Relaxed surfaces of NiSn2 (Fm-3m)

Miller indices refer to the conventional cell with roughly a = 6.1 Å. A slab's termination, or an adsorbate's site, needn't be the most stable one. Unless it was free, the lattice is the bulk crystal's, which may come from another functional.

A (111) slab with H added as an adsorbate (HNi9Sn18), relaxed in r2SCAN with the first 18 atoms held:
28
Lattice="0 7.6204 0 -6.5994 3.8102 0 0 0 23.2607" pbc="T T F"
Sn -2.2 1.27 5.864
Sn -4.4 5.08 5.864
Sn 0 5.08 5.864
Ni 0 0 6.911
Ni -2.2 3.81 6.911
Ni -4.4 7.62 6.911
Sn -4.4 2.54 7.615
Sn 0 2.54 7.615
Sn -2.2 6.35 7.615
Sn 0 0 9.499
Sn -2.2 3.81 9.499
Sn -4.4 7.62 9.499
Ni -4.4 2.54 10.38
Ni 0 2.54 10.38
Ni -2.2 6.35 10.38
Sn -2.2 1.27 11.261
Sn -4.4 5.08 11.261
Sn 0 5.08 11.261
Sn -4.4 2.554 13.127
Sn -6.587 6.343 13.127
Sn -2.212 6.343 13.127
Ni -2.2 1.27 13.824
Ni 0 5.08 13.824
Ni -4.4 5.08 13.892
Sn -2.161 3.788 14.949
Sn -0.038 7.598 14.949
Sn -4.4 7.665 14.949
H -4.4 5.08 15.388

A (111) slab with CO added as an adsorbate (CNi9OSn18), relaxed in r2SCAN with the first 18 atoms held:
29
Lattice="0 7.6204 0 -6.5994 3.8102 0 0 0 23.2607" pbc="T T F"
Sn -2.2 1.27 5.864
Sn -4.4 5.08 5.864
Sn 0 5.08 5.864
Ni 0 0 6.911
Ni -2.2 3.81 6.911
Ni -4.4 7.62 6.911
Sn -4.4 2.54 7.615
Sn 0 2.54 7.615
Sn -2.2 6.35 7.615
Sn 0 0 9.499
Sn -2.2 3.81 9.499
Sn -4.4 7.62 9.499
Ni -4.4 2.54 10.38
Ni 0 2.54 10.38
Ni -2.2 6.35 10.38
Sn -2.2 1.27 11.261
Sn -4.4 5.08 11.261
Sn 0 5.08 11.261
Sn -4.399 2.609 13.108
Sn -6.539 6.316 13.108
Sn -2.259 6.316 13.108
Ni -2.199 1.27 13.809
Ni 0 5.08 13.809
Ni -4.399 5.08 14.111
Sn -2.007 3.699 14.943
Sn -0.192 7.51 14.943
Sn -4.399 7.843 14.943
C -4.399 5.081 15.876
O -4.398 5.083 17.032
